Relaxed point defects in Cs2Sn2ICl5 (Amm2)

Each is one defect in a periodic cell, named by the atoms that it adds and removes. Nearby atoms may have rearranged, and its site needn't be the most stable one. Unless it was free, the lattice is the bulk crystal's, which may come from another functional.

P in place of one Cl atom (Cl24Cs10I5PSn10, charge -2), loosely relaxed in r2SCAN+rVV10:
50
Lattice="0 11.7347 0 5.5489 0 11.1325 11.0978 5.8673 -5.5662" pbc="T T T"
Cl 8.425 5.858 -3.465
Sn 8.324 8.619 -3.031
Cl 10.989 8.675 -3.017
Sn 8.324 14.843 -3.028
Cl 10.983 14.777 -3.031
I 8.206 11.717 -2.575
Cl 2.749 3.447 -0.51
Cs 11.219 5.864 -0.509
Cl 2.762 8.316 -0.513
Cl 8.329 8.154 -0.433
Cl 8.34 15.33 -0.441
Cs 5.484 5.871 -0.088
Cs 11.255 11.726 -0.13
Cs 0.098 11.75 0.013
Cs 5.445 11.736 0.072
Cl 8.343 11.742 2.064
Cl 13.872 11.735 2.242
P 2.754 11.733 2.39
Sn 2.772 2.438 2.539
Cl 5.673 2.782 2.525
Cl 5.659 8.972 2.491
Sn 8.339 8.986 2.483
Sn 13.89 8.975 2.549
Cl 11.157 9.182 2.533
Sn 2.779 9.292 2.549
Cl 11.169 14.28 2.544
Sn 8.344 14.495 2.479
Sn 13.894 14.487 2.547
I 2.786 5.875 2.76
I 13.877 5.864 2.915
I 8.414 5.878 2.956
Cl 8.329 9.433 5.046
Cs 5.438 11.744 5.045
Cs 11.124 11.734 5.146
Cl 8.344 14.07 5.05
Cl 13.867 9.369 5.236
Cl 13.855 14.11 5.237
Cl 2.793 2.697 5.333
Cl 2.808 9.053 5.322
Cs 5.392 5.829 5.46
Cs 11.136 5.85 5.625
Cl 8.234 5.875 7.636
Sn 8.309 3.137 8.076
Cl 11.037 8.353 8.146
Sn 8.308 8.603 8.069
Cl 5.545 3.296 8.155
Cl 11.032 3.374 8.168
Cl 5.553 8.41 8.169
I 8.355 11.729 8.354
Cs 5.591 5.881 11.03

P in place of one Cl atom (Cl24Cs10I5PSn10), loosely relaxed in r2SCAN+rVV10:
50
Lattice="0 11.7347 0 5.5489 0 11.1325 11.0978 5.8673 -5.5662" pbc="T T T"
P 10.882 8.239 -3.925
Cl 8.28 5.593 -3.323
Cl 6.352 8.432 -3.007
Sn 8.217 14.815 -2.996
Sn 8.814 8.774 -2.86
Cl 11.096 14.823 -2.78
I 8.345 11.572 -2.598
Cl 3.071 3.547 -0.475
Cl 2.663 8.269 -0.46
Cs 11.067 5.64 -0.393
Cl 8.749 8.339 -0.423
Cl 13.056 8.545 -0.386
Cl 7.905 15.117 -0.42
Cs 5.56 6.057 -0.242
Cs 11.102 11.739 0.141
Cs 5.339 12.458 0.086
Cl 13.968 11.791 2.188
Cl 8.127 11.83 2.252
Cl 2.78 11.565 2.402
Cl 5.572 9.048 2.549
Sn 2.083 2.77 2.596
Sn 2.736 8.935 2.615
Sn 8.271 9.092 2.601
Sn 13.793 9.08 2.635
Cl 11.343 14.4 2.566
Sn 13.925 14.532 2.565
Sn 8.186 14.596 2.611
Cl 5.623 2.918 2.794
I 2.634 5.767 2.85
I 13.887 5.919 2.775
I 8.425 5.963 2.814
Cl 11.085 9.303 2.766
Cl 8.268 2.513 5.161
Cl 2.813 9.19 5.183
Cl 8.293 9.384 5.151
Cl 13.657 9.5 5.156
Cs 5.504 11.737 5.169
Cl 14.067 14.197 5.168
Cs 11.078 11.955 5.296
Cs 5.577 5.664 5.452
Cs 11.207 6.265 5.49
Cl 8.434 5.86 7.693
Cl 11.113 3.108 7.76
Cl 5.949 8.539 7.923
Sn 8.295 3.159 8.129
Sn 8.474 8.633 8.129
Cl 5.564 3.321 8.164
I 8.305 11.716 8.434
Cs 5.571 5.7 10.819
Cs 5.541 10.942 11.017

P in place of one Cl atom (Cl24Cs10I5PSn10, charge -1, atomic moments summing to 0.7 μB), loosely relaxed in r2SCAN+rVV10:
50
Lattice="0 11.7347 0 5.5489 0 11.1325 11.0978 5.8673 -5.5662" pbc="T T T"
Cl 8.451 6.023 -3.328
Sn 8.354 14.966 -3.094
Sn 8.293 8.757 -3.028
Cl 11.06 8.914 -3.019
Cl 11.084 15.015 -3.002
I 8.204 11.873 -2.672
Cl 2.674 8.097 -0.473
Cl 8.229 15.27 -0.547
Cl 2.924 3.345 -0.428
Cs 11.061 5.842 -0.38
Cs 5.581 5.965 -0.305
Cl 8.466 8.375 -0.274
Cs 11.091 11.099 -0.056
Cs 0.049 0.743 -0.021
Cs 5.472 12.274 0.04
Cl 2.684 11.71 2.116
Cl 13.829 11.53 2.236
Cl 8.333 11.724 2.155
Sn 13.836 8.704 2.277
Cl 5.54 9.301 2.385
Sn 2.761 9.109 2.51
Cl 11.142 14.148 2.453
Sn 13.876 14.273 2.469
Sn 8.385 14.456 2.514
Sn 8.289 8.959 2.57
Cl 5.645 2.788 2.652
Cl 11.097 8.877 2.744
I 2.859 5.908 2.83
I 8.3 5.857 2.913
I 13.939 5.698 3.004
Sn 2.781 2.916 3.062
Cl 2.801 9.459 5.049
Cl 13.863 13.943 5.015
Cl 8.408 14.106 5.057
Cl 8.307 9.367 5.178
Cs 11.158 11.59 5.154
Cs 5.604 11.676 5.224
P 2.791 2.351 5.45
Cl 13.84 9.045 5.388
Cs 5.531 5.187 5.579
Cs 11.14 6.129 5.573
Cl 8.312 5.779 7.719
Cl 5.545 8.187 7.998
Cl 11.096 3.344 8.087
Sn 8.253 8.519 8.115
Sn 8.357 3.06 8.158
Cl 11.082 8.448 8.181
Cl 5.554 3.082 8.381
I 8.346 11.641 8.448
Cs 5.496 5.738 10.843

P in place of one Cl atom (Cl24Cs10I5PSn10, charge +2), loosely relaxed in r2SCAN+rVV10:
50
Lattice="0 11.7347 0 5.5489 0 11.1325 11.0978 5.8673 -5.5662" pbc="T T T"
Cl 8.413 5.646 -3.296
Sn 8.3 8.509 -3.206
Sn 8.311 14.688 -3.07
I 7.976 11.517 -2.952
Cl 11.002 14.672 -3.037
Cl 11.639 8.811 -2.916
Cl 8.344 8.295 -0.727
Cs 10.832 5.561 -0.511
Cl 2.864 8.309 -0.476
Cl 8.239 14.798 -0.461
Cs 5.524 5.789 -0.333
Cl 2.806 3.218 -0.25
Cs 10.711 12.04 -0.236
Cs 5.466 12.384 0.087
Cs 0.334 11.786 0.211
P 13.857 7.428 0.517
Cl 13.802 11.592 1.437
Sn 13.815 9.27 2.154
Cl 11.201 9.511 2.204
Sn 8.354 9.049 2.444
Cl 8.165 11.838 2.458
Cl 10.816 14.443 2.465
Sn 14.006 14.571 2.527
I 8.547 5.966 2.586
Sn 2.858 8.864 2.634
Cl 5.595 8.921 2.644
Sn 8.266 14.6 2.644
Cl 2.863 12.122 2.698
Cl 4.986 3.051 2.85
I 2.743 5.943 2.909
I 14.172 5.771 3.113
Sn 2.724 2.614 3.817
Cl 13.669 9.402 4.548
Cl 8.505 9.082 4.98
Cl 2.801 9.35 5.131
Cs 10.981 11.86 5.086
Cl 13.858 14.024 5.056
Cl 8.445 2.775 5.198
Cs 5.889 11.548 5.284
Cs 5.911 6.032 5.379
Cs 11.072 5.426 5.544
Cl 11.272 8.237 7.861
Cl 5.224 3.631 8.006
Cl 8.41 5.748 8.021
Cl 5.53 8.424 8.082
Sn 8.432 8.523 8.131
Sn 8.292 3.048 8.343
Cl 10.914 3.081 8.265
I 8.443 11.598 8.373
Cs 5.607 5.893 10.895

P in place of one Cl atom (Cl24Cs10I5PSn10, charge +1, atomic moments summing to 0.6 μB), loosely relaxed in r2SCAN+rVV10:
50
Lattice="0 11.7347 0 5.5489 0 11.1325 11.0978 5.8673 -5.5662" pbc="T T T"
Cl 8.449 5.698 -3.324
Sn 8.413 8.465 -3.184
Sn 8.332 14.672 -3.079
Cl 10.978 14.709 -3.011
Cl 11.08 8.497 -2.946
I 8.096 11.564 -2.859
Cl 8.229 8.201 -0.69
Cs 10.803 5.616 -0.476
Cl 2.855 8.308 -0.477
Cl 8.26 14.85 -0.461
Cs 5.499 5.849 -0.336
Cl 2.71 3.219 -0.228
Cs 10.816 12.201 -0.196
Cs 5.482 12.516 0.083
Cs 0.378 11.745 0.235
P 13.727 7.497 0.29
Cl 13.795 11.571 1.539
Sn 13.856 9.199 2.05
Cl 11.107 9.498 2.177
Sn 8.408 9.092 2.411
Cl 8.179 11.874 2.416
Cl 10.926 14.506 2.508
Sn 2.9 8.946 2.608
Cl 2.936 12.08 2.596
Sn 13.986 14.586 2.567
I 8.546 6.002 2.685
Cl 5.536 8.948 2.705
Sn 8.328 14.627 2.675
I 2.746 5.969 2.839
Cl 5.328 2.94 3.043
I 14.248 5.708 3.216
Sn 2.789 2.744 3.57
Cl 13.673 9.274 4.462
Cl 8.498 9.183 4.97
Cl 2.775 9.304 5.129
Cs 11.016 11.737 5.129
Cl 13.845 13.961 5.076
Cl 8.545 2.697 5.232
Cs 5.811 11.623 5.298
Cs 5.817 6.128 5.382
Cs 11.134 5.42 5.575
Cl 5.251 3.52 7.915
Cl 11.077 8.21 7.944
Cl 8.346 5.746 7.956
Cl 5.474 8.373 8.132
Sn 8.467 8.518 8.096
Sn 8.289 3.038 8.323
Cl 10.898 3.142 8.319
I 8.481 11.631 8.386
Cs 5.661 5.859 10.848
